Relaxed structures from a DFT study of randomly placed Al vacancies in CuAl (C2/m); 3.0 per 100 lattice sites, or 6% of the Al sites

They can include metastable forms, forms that only their symmetry keeps from distorting, and reference structures, such as a clean host or a free molecule. Many lattices were held, and may come from another functional. Learned potentials proposed many of the starting structures, and made any amorphous part.

A periodic cell (94 Al and 100 Cu atoms), relaxed in PBEsol with the lattice free:
194
Lattice="-1.7874 6.0547 11.0342 3.8805 12.1833 -5.5416 -14.0679 2.0484 -5.6192" pbc="T T T"
Al -9.976 10.007 -8.583
Al -10.063 14.306 -8.632
Al -8.196 12.225 -8.169
Cu -11.868 10.166 -6.959
Cu -10.246 16.25 -6.972
Cu -11.845 6.11 -6.924
Cu -10.217 8.106 -6.915
Cu -4.312 10.148 -6.872
Cu -10.28 12.195 -6.922
Cu -5.922 12.165 -6.868
Cu -4.285 14.188 -6.877
Al -9.504 10.143 -5.684
Al -9.535 14.219 -5.659
Al -12.598 4.097 -5.585
Al -9.489 6.108 -5.574
Al -12.6 8.118 -5.603
Cu -8.069 8.126 -5.64
Cu -2.127 10.147 -5.555
Cu -8.094 12.187 -5.588
Al -3.551 12.172 -5.596
Al -6.663 14.214 -5.579
Cu -2.113 14.213 -5.581
Al -3.576 8.13 -5.471
Al -0.658 12.175 -5.512
Cu 3.872 12.186 -5.528
Al -6.638 6.12 -5.447
Al -6.65 10.133 -5.446
Cu -11.875 10.163 -4.359
Cu -10.29 16.249 -4.366
Cu -11.865 2.055 -4.324
Cu -10.246 4.079 -4.341
Cu -11.788 6.108 -4.309
Cu -4.303 6.086 -4.268
Cu -10.254 8.131 -4.345
Cu -4.323 10.169 -4.251
Cu 0.093 10.151 -4.253
Cu -10.266 12.181 -4.332
Cu -5.924 12.211 -4.293
Cu 1.691 12.192 -4.303
Cu -11.905 14.212 -4.34
Cu -4.31 14.22 -4.306
Cu -5.828 8.13 -4.172
Al -8.043 4.213 -3.067
Al -8.033 8.004 -3.109
Al -2.07 10.064 -3.053
Al 2.226 10.124 -3.105
Al -8.014 16.211 -3.06
Al -2.061 6.186 -3.04
Al -7.955 12.159 -2.975
Al -2.026 14.186 -3.028
Al -9.991 2.064 -2.851
Al -9.984 10.115 -2.854
Al -4.031 4.071 -2.813
Al -4.079 12.166 -2.795
Al -10.04 14.224 -2.835
Al 1.921 14.203 -2.797
Al -4.06 16.23 -2.826
Al -12.086 12.17 -2.672
Al -6.106 2.06 -2.603
Al -11.97 4.193 -2.622
Al -11.994 8.045 -2.64
Al -0.08 8.152 -2.556
Al -0.077 12.1 -2.599
Al -6.105 14.197 -2.559
Al -12.065 16.265 -2.614
Al -6.043 6.168 -2.546
Al -6.097 10.039 -2.529
Cu -9.888 12.18 -1.478
Cu -9.761 4.034 -1.356
Cu -8.235 6.105 -1.392
Cu -9.771 8.116 -1.42
Cu -2.262 8.113 -1.4
Cu -2.171 12.184 -1.367
Cu -9.81 16.244 -1.38
Cu -2.176 16.234 -1.369
Cu -8.164 18.227 -1.379
Cu -3.807 2.031 -1.303
Cu -2.168 4.033 -1.34
Cu -3.794 6.075 -1.337
Cu -3.815 10.16 -1.347
Cu 2.185 12.161 -1.335
Cu -8.205 14.105 -1.282
Cu -3.817 14.195 -1.304
Cu -8.195 10.309 -1.24
Al -13.399 6.091 -0.153
Al -10.529 6.061 -0.235
Al -4.544 8.126 -0.166
Al -13.369 10.146 -0.173
Al -1.417 2.009 -0.067
Cu -11.971 4.059 -0.085
Al -7.435 4.076 -0.134
Al -1.436 6.098 -0.13
Cu -11.952 8.108 -0.105
Al -7.465 8.163 -0.125
Al -1.464 10.123 -0.132
Al 1.445 10.136 -0.069
Cu -11.962 12.191 -0.066
Cu -0.003 12.155 -0.052
Al -1.44 14.197 -0.079
Al -7.446 16.171 -0.058
Cu -11.998 16.281 -0.068
Cu -5.993 18.223 -0.09
Al -10.58 18.296 -0.112
Al -4.565 4.073 -0.014
Cu 0.006 4.056 -0.022
Cu -5.991 6.123 -0.047
Cu 0.007 8.112 -0.041
Al -10.506 10.125 0.017
Cu -6.007 10.146 -0.043
Al -4.597 12.158 0.001
Al -10.525 14.234 0.048
Cu -6.026 14.162 -0.033
Al 1.434 14.193 0.008
Al -4.575 16.209 -0.02
Cu -0.002 16.224 -0.016
Cu -9.633 12.169 0.937
Cu -9.778 8.01 1.123
Cu -9.776 16.333 1.133
Cu -9.813 4.064 1.24
Cu -2.186 4.061 1.223
Cu -8.158 6.075 1.21
Cu -14.147 8.123 1.163
Cu -2.179 8.106 1.214
Cu -2.202 12.155 1.213
Cu -2.198 16.221 1.222
Cu -8.157 18.268 1.187
Cu -3.821 2.048 1.274
Cu -3.815 6.105 1.25
Cu -8.229 10.142 1.276
Cu -3.842 10.126 1.26
Cu -8.233 14.188 1.27
Cu -3.844 14.181 1.276
Al -5.991 10.182 2.445
Al 0.115 4.052 2.495
Al -5.918 6.109 2.486
Al 0.104 8.071 2.508
Al -11.781 8.241 2.457
Al -11.581 12.163 2.492
Al 0.068 12.183 2.507
Al -5.986 14.149 2.478
Al -5.922 18.203 2.475
Al -13.863 6.111 2.64
Al -13.818 10.169 2.627
Al -13.827 14.163 2.604
Al 0.104 16.224 2.581
Al -1.945 6.081 2.722
Al -1.944 10.125 2.705
Al -1.945 14.191 2.731
Al -1.949 18.24 2.721
Al -8.073 8.18 2.753
Al -8.245 12.175 2.81
Al -8.123 16.124 2.798
Al -3.97 4.068 2.95
Al -9.993 6.09 2.867
Al -4.002 8.138 2.9
Al -3.998 12.16 2.942
Al -4.004 16.19 2.933
Cu -13.648 8.112 4.139
Cu -6.086 8.096 4.148
Cu -11.984 10.162 4.123
Cu -6.109 12.168 4.149
Cu -1.688 4.045 4.228
Cu -7.697 6.076 4.189
Cu -0.062 6.072 4.18
Cu -1.696 8.101 4.224
Cu -7.673 10.15 4.222
Cu -0.087 10.135 4.195
Cu -1.712 12.152 4.228
Cu -0.092 14.254 4.237
Cu -1.742 16.214 4.213
Cu -0.087 18.195 4.212
Cu -7.655 14.171 4.262
Al -5.323 6.07 5.441
Al -11.284 8.109 5.359
Cu -9.855 10.137 5.425
Al -5.335 10.134 5.403
Al 0.683 12.182 5.43
Al -2.443 6.071 5.545
Al -8.453 8.095 5.508
Cu -3.886 8.096 5.465
Al -2.467 10.124 5.541
Cu -3.903 12.171 5.482
Al -2.448 14.188 5.541
Cu -6.073 8.089 6.735
Cu -1.711 4.041 6.822
Cu -7.703 6.064 6.784
Cu -1.697 8.088 6.824
Cu -7.709 10.103 6.78
Cu -0.086 10.116 6.752
Cu -1.713 12.136 6.817
Cu -0.115 14.144 6.757
Al -3.804 8.076 8.025
Al -1.859 6.063 8.523
Al -1.863 10.145 8.467

A periodic cell (94 Al and 100 Cu atoms), relaxed in PBEsol with the lattice free:
194
Lattice="9.8372 -6.0785 -5.4981 -3.8787 -12.1547 5.5199 -10.1591 -2.0408 -11.174" pbc="T T T"
Al -0.259 -8.151 -14.145
Al -2.313 -10.131 -13.88
Al -4.362 -8.005 -13.764
Cu -2.011 -12.17 -12.382
Cu -0.401 -10.16 -12.426
Cu -6.365 -8.172 -12.42
Cu -2.03 -8.128 -12.422
Cu -0.428 -6.094 -12.446
Cu -6.366 -3.996 -12.414
Al -5.645 -14.221 -11.268
Al -5.638 -6.093 -11.313
Cu -4.207 -16.234 -11.171
Al -5.631 -10.189 -11.235
Cu -4.192 -8.128 -11.165
Al 0.325 -8.11 -11.163
Al -2.755 -6.09 -11.154
Al -8.72 -4.072 -11.181
Cu -4.209 -20.25 -11.146
Cu -4.19 -12.195 -11.147
Cu 1.762 -10.136 -11.087
Al -2.741 -14.189 -11.03
Al 0.308 -12.166 -11.001
Al -2.743 -10.161 -11.037
Al 3.193 -8.085 -11.032
Cu -6.392 -16.203 -9.904
Cu -6.374 -12.179 -9.918
Cu -7.983 -10.143 -9.886
Cu -6.359 -8.12 -9.887
Cu -7.984 -6.092 -9.862
Cu -0.401 -6.074 -9.857
Cu -6.357 -4.073 -9.872
Cu -2.02 -16.241 -9.819
Cu -0.411 -14.207 -9.784
Cu -1.94 -12.165 -9.755
Cu -0.415 -10.119 -9.812
Cu -2.03 -8.091 -9.82
Al -6.03 -18.249 -8.575
Al -4.116 -16.165 -8.633
Al -4.107 -12.162 -8.616
Al -10.07 -10.127 -8.623
Al -4.093 -8.147 -8.569
Al -10.072 -6.084 -8.598
Al 1.862 -6.09 -8.581
Al -4.11 -4.058 -8.582
Al 1.799 -14.128 -8.548
Al 1.806 -10.211 -8.535
Al -6.179 -14.202 -8.392
Al -6.129 -10.145 -8.386
Al -6.096 -6.097 -8.402
Al -6.13 -2.033 -8.354
Al -0.166 -8.119 -8.331
Al 5.796 -6.08 -8.298
Al -8.23 -16.369 -8.236
Al -8.158 -12.16 -8.202
Al -8.137 -8.109 -8.161
Al -8.14 -4.082 -8.156
Al -2.201 -18.267 -8.118
Al -0.336 -16.202 -8.13
Al -2.136 -14.074 -8.088
Al -2.128 -10.238 -8.091
Al 3.772 -8.134 -8.092
Al -2.179 -6.092 -8.127
Cu -5.912 -16.227 -6.93
Cu -11.865 -14.17 -6.92
Cu -4.283 -14.187 -6.934
Cu -10.231 -12.152 -6.942
Cu -5.893 -12.158 -6.884
Cu 1.604 -12.139 -6.896
Cu -11.853 -10.134 -6.897
Cu -4.263 -10.125 -6.902
Cu -10.23 -8.099 -6.924
Cu -5.895 -8.108 -6.856
Cu 1.7 -8.108 -6.852
Cu -4.266 -6.099 -6.883
Cu 1.699 -4.062 -6.87
Cu -4.259 -2.045 -6.884
Cu 0.076 -18.241 -6.813
Cu 1.674 -16.217 -6.839
Cu 0.081 -14.183 -6.839
Cu 0.074 -10.12 -6.832
Cu 6.041 -8.116 -6.785
Cu 0.081 -6.085 -6.821
Cu 7.659 -6.015 -6.791
Cu -5.887 -4.062 -6.847
Al -3.541 -16.21 -5.675
Cu -2.104 -18.21 -5.6
Cu -8.07 -16.225 -5.647
Al -9.491 -14.169 -5.645
Al -6.625 -14.19 -5.575
Cu -2.088 -14.206 -5.599
Al 2.38 -14.172 -5.64
Al -12.613 -12.165 -5.586
Al -3.532 -12.166 -5.641
Al -0.628 -12.17 -5.583
Cu -8.064 -12.146 -5.606
Cu -2.094 -10.153 -5.56
Al -9.522 -10.129 -5.596
Cu -8.076 -8.104 -5.586
Al -3.54 -8.12 -5.554
Al 8.41 -8.077 -5.552
Cu -2.102 -6.1 -5.551
Al 2.45 -6.087 -5.61
Al -3.531 -4.065 -5.599
Cu 3.86 -4.062 -5.557
Cu 3.862 -12.203 -5.537
Al 2.399 -10.158 -5.493
Al 5.278 -10.184 -5.462
Al -6.623 -10.129 -5.546
Al -0.636 -8.128 -5.468
Cu 3.86 -8.147 -5.54
Al -6.633 -6.083 -5.539
Al 5.301 -6.079 -5.475
Al -0.677 -4.05 -5.503
Cu 0.074 -18.19 -4.297
Cu -5.908 -16.224 -4.302
Cu 1.719 -16.203 -4.293
Cu 0.07 -14.253 -4.321
Cu -11.865 -14.208 -4.328
Cu -4.274 -14.192 -4.339
Cu -10.251 -12.163 -4.334
Cu -5.905 -12.158 -4.268
Cu 1.691 -12.178 -4.26
Cu -4.274 -10.13 -4.28
Cu -5.898 -8.111 -4.252
Cu -4.288 -6.096 -4.271
Cu 7.646 -6.089 -4.256
Cu 1.652 -4.051 -4.328
Cu -5.905 -4.048 -4.259
Cu -4.273 -2.036 -4.292
Cu 6.035 -12.23 -4.234
Cu 0.154 -10.146 -4.2
Cu 7.662 -10.128 -4.229
Cu 1.694 -8.099 -4.246
Cu 6.027 -8.135 -4.22
Cu 0.077 -6.076 -4.221
Al -1.994 -14.164 -3.057
Al 3.991 -16.222 -2.967
Al -8.01 -12.124 -3.037
Al 3.914 -12.078 -3.043
Al -1.998 -10.086 -3.023
Al 3.928 -8.177 -3.001
Al -2.015 -6.132 -2.983
Al -2.011 -2.035 -2.996
Al 2.09 -6.019 -2.858
Al -4.027 -16.207 -2.838
Al 1.944 -14.192 -2.804
Al -4.015 -12.157 -2.815
Al -4.028 -4.075 -2.787
Al 7.865 -12.157 -2.714
Al -0.12 -16.215 -2.649
Al -6.052 -14.179 -2.606
Al 5.817 -14.168 -2.576
Al -0.057 -12.088 -2.583
Al -6.071 -10.144 -2.561
Al -4.196 -8.104 -2.583
Al 5.865 -10.143 -2.513
Al -0.029 -8.162 -2.534
Al -6.081 -6.058 -2.538
Al -0.037 -4.067 -2.539
Cu 3.711 -10.156 -1.365
Cu 2.127 -16.218 -1.319
Cu -3.788 -14.186 -1.305
Cu -2.156 -12.178 -1.34
Cu 2.174 -12.183 -1.335
Cu -3.768 -10.142 -1.301
Cu -2.175 -8.102 -1.308
Cu 2.181 -8.099 -1.326
Cu -3.787 -6.082 -1.261
Cu 2.245 -4.052 -1.316
Cu -2.153 -4.041 -1.324
Cu 3.776 -14.294 -1.239
Al -1.414 -14.191 -0.088
Al -7.413 -12.142 -0.093
Al -1.45 -10.123 -0.06
Al 1.448 -10.121 -0.132
Cu -5.975 -14.162 -0.043
Al 1.432 -14.194 0.034
Al -4.54 -12.117 0.026
Cu 0.004 -12.136 -0.033
Cu -5.947 -10.075 -0.042
Cu 0.016 -8.101 -0.012
Al -1.452 -6.084 -0.043
Al 1.451 -6.064 -0.016
Cu 0.005 -4.048 0.007
Cu 2.186 -16.213 1.222
Cu -3.786 -10.055 1.224
Cu -3.794 -14.159 1.297
Cu -2.168 -12.16 1.264
Cu 2.158 -12.119 1.261
Cu -2.147 -8.102 1.274
Al 0.101 -12.159 2.547
Al -1.798 -14.255 2.676
Al -1.974 -10.114 2.768
Al -3.951 -12.191 2.995

A periodic cell (94 Al and 100 Cu atoms), relaxed in PBEsol with the lattice free:
194
Lattice="8.0464 8.0795 5.5899 7.7727 0.0004 -11.0942 -8.0683 12.1521 -5.6059" pbc="T T T"
Al -0.285 12.226 -14.112
Al 3.731 8.108 -13.86
Al 3.738 12.14 -13.875
Al 1.684 10.158 -13.684
Al 1.683 14.164 -13.649
Cu 5.606 4.039 -12.391
Cu 3.972 6.066 -12.372
Cu 5.585 8.167 -12.353
Cu -0.393 10.118 -12.443
Cu 3.943 10.127 -12.366
Cu 5.585 12.08 -12.361
Cu -2.02 12.205 -12.384
Cu 3.966 14.172 -12.378
Cu 5.583 16.187 -12.412
Al 0.367 8.103 -11.168
Cu 7.771 0.01 -11.075
Cu 7.763 4.055 -11.081
Cu 1.8 6.073 -11.116
Al 6.325 6.107 -11.131
Cu 7.759 8.118 -11.098
Cu 1.76 10.143 -11.13
Cu 7.748 12.106 -11.106
Al 0.298 12.16 -11.092
Cu 1.796 14.141 -11.117
Al 6.322 14.126 -11.133
Al 3.177 16.204 -11.051
Al 6.32 18.209 -11.107
Al 6.317 2.028 -10.979
Al 3.257 8.125 -11.036
Al 3.255 12.125 -11.035
Cu 5.587 4.075 -9.785
Cu 3.958 6.066 -9.798
Cu 5.598 8.139 -9.821
Cu -0.402 10.118 -9.843
Cu 4.023 10.122 -9.779
Cu 5.584 12.099 -9.823
Cu -1.928 12.205 -9.828
Cu -0.369 14.174 -9.849
Cu 3.948 14.188 -9.805
Cu 5.58 16.179 -9.817
Cu 3.915 18.21 -9.796
Al 7.791 8.184 -8.589
Al 1.843 10.188 -8.617
Al 7.775 12.034 -8.597
Al -4.067 12.173 -8.636
Al 1.853 14.075 -8.577
Al 7.792 3.956 -8.528
Al 1.906 6.073 -8.543
Al -0.028 16.228 -8.462
Al 7.824 16.188 -8.546
Al -0.148 8.107 -8.361
Al 11.778 4.052 -8.277
Al 5.814 6.072 -8.321
Al 11.773 8.085 -8.266
Al 11.78 12.121 -8.277
Al 5.788 14.148 -8.328
Al 5.742 18.239 -8.285
Al -2.134 14.135 -8.185
Al 3.862 3.952 -8.051
Al 9.744 6.071 -8.111
Al 3.839 8.201 -8.118
Al 9.75 10.115 -8.061
Al -2.114 10.233 -8.122
Al 3.823 12.059 -8.1
Al 9.742 14.123 -8.093
Al 3.694 16.252 -8.145
Cu 1.718 4.052 -6.882
Cu 7.69 6.073 -6.863
Cu 1.719 8.079 -6.895
Cu 6.057 8.07 -6.863
Cu -4.243 10.128 -6.921
Cu 0.096 10.111 -6.887
Cu 7.583 10.106 -6.92
Cu 1.625 12.136 -6.947
Cu 6.053 12.137 -6.876
Cu -5.873 12.152 -6.881
Cu 0.072 14.158 -6.911
Cu 7.667 14.171 -6.86
Cu 7.619 2.008 -6.836
Cu 6.053 4.002 -6.81
Cu 0.074 6.074 -6.849
Cu 12.023 6.074 -6.767
Cu 13.653 8.088 -6.791
Cu 12.033 10.099 -6.754
Cu 1.67 16.135 -6.821
Cu 6.029 16.199 -6.829
Al 2.422 10.127 -5.651
Al 5.333 10.107 -5.655
Al -0.637 12.143 -5.679
Al 2.428 18.221 -5.731
Al 2.475 2.043 -5.593
Al 8.389 4.017 -5.616
Al 2.447 6.067 -5.593
Al -3.526 8.107 -5.616
Cu 3.877 8.095 -5.569
Al 8.411 8.108 -5.643
Cu -2.089 10.132 -5.564
Al -3.529 12.149 -5.619
Cu 3.874 12.117 -5.565
Al 8.393 12.113 -5.641
Al 2.43 14.125 -5.628
Cu -2.09 14.167 -5.608
Al -0.648 16.197 -5.608
Cu 3.862 16.199 -5.57
Cu 3.896 0.022 -5.548
Cu 3.892 4.031 -5.54
Al 5.312 6.042 -5.506
Cu 9.832 6.071 -5.52
Al -0.655 8.104 -5.54
Cu 9.846 10.117 -5.53
Al 5.295 14.152 -5.534
Al 5.306 18.256 -5.462
Al 11.271 8.098 -5.391
Al 11.286 12.11 -5.435
Cu 1.701 4.049 -4.279
Cu 6.07 3.98 -4.28
Cu 7.631 6.069 -4.324
Cu 1.689 8.11 -4.293
Cu -4.283 10.126 -4.312
Cu 0.057 10.136 -4.267
Cu 7.67 10.108 -4.285
Cu 1.681 12.13 -4.299
Cu 6.037 12.117 -4.259
Cu -5.919 12.151 -4.258
Cu 7.666 14.145 -4.277
Cu -4.281 14.169 -4.302
Cu 0.057 14.158 -4.277
Cu 1.695 16.176 -4.288
Cu 6.034 16.17 -4.25
Cu 0.062 18.211 -4.278
Cu 0.063 6.081 -4.233
Cu 6.053 8.102 -4.244
Cu 13.621 8.076 -4.178
Cu 12.116 10.118 -4.135
Al 3.997 4.02 -3.009
Al -2.022 6.089 -2.995
Al 3.959 8.086 -3.012
Al -2.014 10.12 -2.964
Al 9.956 10.103 -2.985
Al 3.955 12.121 -3.007
Al -2.031 14.165 -3.025
Al 3.966 16.205 -3.002
Al 8.053 8.03 -2.862
Al 1.952 2.026 -2.783
Al 1.945 6.073 -2.78
Al 1.923 10.115 -2.78
Al 7.909 12.127 -2.783
Al 1.922 14.154 -2.788
Al 1.965 18.214 -2.836
Al 5.899 10.078 -2.564
Al -0.114 12.134 -2.56
Al 5.876 14.156 -2.553
Al -0.099 16.197 -2.573
Al -0.083 4.047 -2.546
Al 5.937 6.054 -2.545
Al -0.1 8.104 -2.533
Al 11.87 8.152 -2.46
Cu 3.818 2.022 -1.302
Cu 2.182 4.044 -1.272
Cu 3.824 6.061 -1.328
Cu 8.212 6.059 -1.338
Cu 2.175 8.094 -1.269
Cu 3.807 10.11 -1.317
Cu 8.131 10.118 -1.276
Cu 2.162 12.132 -1.274
Cu 3.792 14.155 -1.313
Cu 2.163 16.188 -1.291
Cu 9.754 8.145 -1.236
Al 1.431 2.022 0.042
Al 4.543 4.041 -0.021
Al 1.429 6.073 0.041
Cu 5.983 6.064 0.008
Al 4.533 8.085 -0.019
Al 7.417 8.071 -0.009
Cu 5.964 10.102 0.015
Al 4.52 12.127 -0.01
Al 1.419 14.151 0.035
Cu 5.954 14.152 0.018
Cu -0.013 16.167 -0.013
Al 1.41 18.21 0.01
Al 1.417 10.114 0.057
Al 7.397 12.128 0.057
Cu 2.151 4.039 1.334
Cu 3.801 6.061 1.281
Cu 2.158 8.089 1.325
Cu 9.765 8.081 1.311
Cu 3.784 10.105 1.294
Cu 8.119 10.091 1.337
Cu 2.147 12.135 1.331
Cu 3.785 14.163 1.298
Cu 2.153 16.188 1.319
Al 6.036 6.06 2.578
Al 6.037 10.099 2.602
Al 7.974 8.074 3.044
